Relaxed crystal structures

RbCdClF2 (P4mm), relaxed in HSE06:
{"group": "P4mm", "cell": {"a": 4.243, "c": 6.52}, "sites": [["Rb", "1a", 0, 0, 0], ["Cd", "1b", 0.5, 0.5, 0.395], ["Cl", "1b", 0.5, 0.5, 0.7741], ["F", "2c", 0.5, 0, 0.2878]]}

RbCdBr3 (P63/mmc), relaxed in HSE06:
{"group": "P6_3/mmc", "cell": {"a": 7.719, "c": 6.827}, "sites": [["Rb", "2d", "1/3", "2/3", 0.75], ["Cd", "2a", 0, 0, 0], ["Br", "6h", 0.1646, 0.3292, 0.25]]}

CsCdBr3 (P63/mmc), relaxed in HSE06:
{"group": "P6_3/mmc", "cell": {"a": 7.87, "c": 6.848}, "sites": [["Cs", "2d", "1/3", "2/3", 0.75], ["Cd", "2a", 0, 0, 0], ["Br", "6h", 0.1617, 0.3234, 0.25]]}

CsCdI3 (Cmmm), relaxed in HSE06:
{"group": "Cmmm", "cell": {"a": 9.34, "b": 9.994, "c": 11.43}, "sites": [["Cs", "4j", 0, 0.2494, 0.5], ["Cd", "4k", 0, 0, 0.1602], ["I", "4i", 0, 0.215, 0], ["I", "8o", 0.2373, 0, 0.3119]]}

NaCdI3 (Fmmm), relaxed in HSE06:
{"group": "Fmmm", "cell": {"a": 13.649, "b": 9.185, "c": 20.712}, "sites": [["Na", "8f", 0.25, 0.25, 0.25], ["Cd", "8i", 0, 0, 0.0887], ["I", "8h", 0, 0.2348, 0], ["I", "16n", 0.17, 0, 0.164]]}

CsCdI3 (F222), relaxed in HSE06:
{"group": "F222", "cell": {"a": 6.617, "b": 19.613, "c": 16.281}, "sites": [["Cs", "8i", 0.25, 0.9078, 0.25], ["Cd", "8f", 0, 0.3389, 0], ["I", "8h", 0.25, 0.25, 0.9025], ["I", "16k", 0.2733, 0.09, 0.1138]]}

CsNaCd2I6 (C2), relaxed in HSE06:
{"group": "C2", "cell": {"a": 6.573, "b": 19.076, "c": 9.044, "beta": 111.95}, "sites": [["Cs", "2b", 0, 0.416, 0.5], ["Na", "2a", 0, 0.0043, 0], ["Cd", "2a", 0, 0.3264, 0], ["Cd", "2a", 0, 0.6593, 0], ["I", "4c", 0.1468, 0.2454, 0.7992], ["I", "4c", 0.3811, 0.089, 0.2235], ["I", "4c", 0.8385, 0.9081, 0.2135]]}

CsCdI3 (C2/m), relaxed in HSE06:
{"group": "C2/m", "cell": {"a": 13.344, "b": 8.954, "c": 11.446, "beta": 120.13}, "sites": [["Cs", "4i", 0.2138, 0, 0.6606], ["Cd", "4i", 0.0285, 0, 0.177], ["I", "4i", 0.1851, 0, 0.0778], ["I", "8j", 0.0402, 0.2479, 0.3279]]}

CsCdI3 (Fmmm), relaxed in HSE06:
{"group": "Fmmm", "cell": {"a": 17.275, "b": 12.288, "c": 17.703}, "sites": [["Cs", "8f", 0.25, 0.25, 0.25], ["Cd", "8i", 0, 0, 0.1049], ["I", "8h", 0, 0.1771, 0], ["I", "16n", 0.134, 0, 0.191]]}

CsCdI3 (P-1), relaxed in HSE06:
{"group": "P-1", "cell": {"a": 7.818, "b": 8.149, "c": 10.025, "alpha": 102.24, "beta": 90.81, "gamma": 111.52}, "sites": [["Cs", "2i", 0.1727, 0.4036, 0.1597], ["Cd", "2i", 0.0292, 0.1459, 0.6788], ["I", "2i", 0.1512, 0.859, 0.5764], ["I", "2i", 0.2268, 0.9301, 0.133], ["I", "2i", 0.2962, 0.4856, 0.7875]]}
